Relaxed structures: Al0.1875Ga0.8125As/GaAs0.6875Sb0.3125 on GaAs(001)

Each layer is strained to the substrate's lattice, and an alloy is one quasirandom cell.

A superlattice of the two layers (Al4As42Ga44Sb6), relaxed in r2SCAN:
96
Lattice="7.9917 0 0 0 7.9917 0 0 0 34.733" pbc="T T T"
Ga 3.995 7.981 0.645
Ga 0.016 3.993 0.702
Ga 3.975 4.004 0.686
Al 0 7.989 0.664
As 2.001 3.998 2.126
As 5.986 3.999 2.093
As 2.001 7.986 2.082
As 5.989 7.986 2.078
Ga 2.004 1.988 3.52
Ga 5.985 1.994 3.508
Ga 2 6.001 3.526
Ga 5.988 5.995 3.515
As 3.997 1.994 4.943
As 7.987 1.994 4.932
As 3.997 5.996 4.945
As 7.988 5.997 4.94
Al 7.99 3.993 6.35
Ga 3.997 0 6.368
Al 7.989 0.001 6.354
Ga 3.996 3.995 6.365
As 1.993 0 7.78
As 5.997 0 7.779
As 1.993 3.995 7.778
As 5.997 3.995 7.779
Ga 2 1.998 9.204
Ga 5.991 1.996 9.201
Ga 1.999 5.993 9.203
Ga 5.991 5.995 9.2
As 3.998 1.994 10.624
As 7.989 1.991 10.622
As 3.998 5.998 10.623
As 7.989 6 10.623
Ga 4.003 3.996 12.033
Ga 7.983 3.995 12.03
Al 0 0.001 12.052
Ga 3.994 0 12.054
As 1.996 3.996 13.428
As 1.995 0.001 13.478
As 5.995 0 13.477
As 5.993 3.995 13.465
Ga 2 2.027 14.871
Ga 5.992 2.003 14.896
Ga 1.998 5.966 14.868
Ga 5.992 5.989 14.895
As 0.014 2.025 16.307
As 3.982 2.025 16.305
As 0.014 5.968 16.302
As 3.981 5.967 16.301
Ga 0.074 7.989 17.67
Ga 3.914 7.99 17.666
Ga 0.001 4 17.78
Ga 3.994 3.998 17.774
As 2.001 4.002 19.208
As 5.99 3.999 19.221
As 1.998 7.989 19.156
Sb 5.987 7.985 19.198
Ga 1.998 1.979 20.601
Ga 2.008 6.017 20.618
Ga 5.992 2.076 20.717
Ga 5.984 5.912 20.735
As 0.035 1.994 22.072
As 3.959 1.995 22.079
As 0.036 6 22.081
As 3.961 5.999 22.125
Ga 0.008 0.004 23.525
Ga 0.093 3.995 23.462
Ga 3.896 3.973 23.5
Ga 3.991 0.028 23.56
As 1.982 0.021 24.987
As 6.015 0.038 24.984
As 1.976 3.968 24.975
Sb 6.009 3.979 25.001
Ga 1.996 5.974 26.349
Ga 1.93 2.01 26.452
Ga 5.992 6.107 26.462
Ga 6.096 1.908 26.567
As 0.054 2.002 28.037
Sb 3.973 1.993 28.05
Sb 0.038 5.997 28.025
Sb 3.956 5.989 28.036
Ga 0.118 0.091 29.541
Ga 0.002 3.916 29.592
Ga 3.861 7.985 29.647
Ga 4.003 3.992 29.691
As 1.961 0.016 31.13
Sb 6.013 0.008 31.064
As 1.978 3.977 31.072
As 6.02 3.969 31.084
Ga 1.994 2.016 32.547
Ga 1.97 5.972 32.516
Ga 5.994 2.071 32.61
Ga 6.021 5.902 32.577
As 3.982 5.969 33.949
As 0.014 2.015 34.002
As 3.979 2.019 33.992
As 0.014 5.97 34
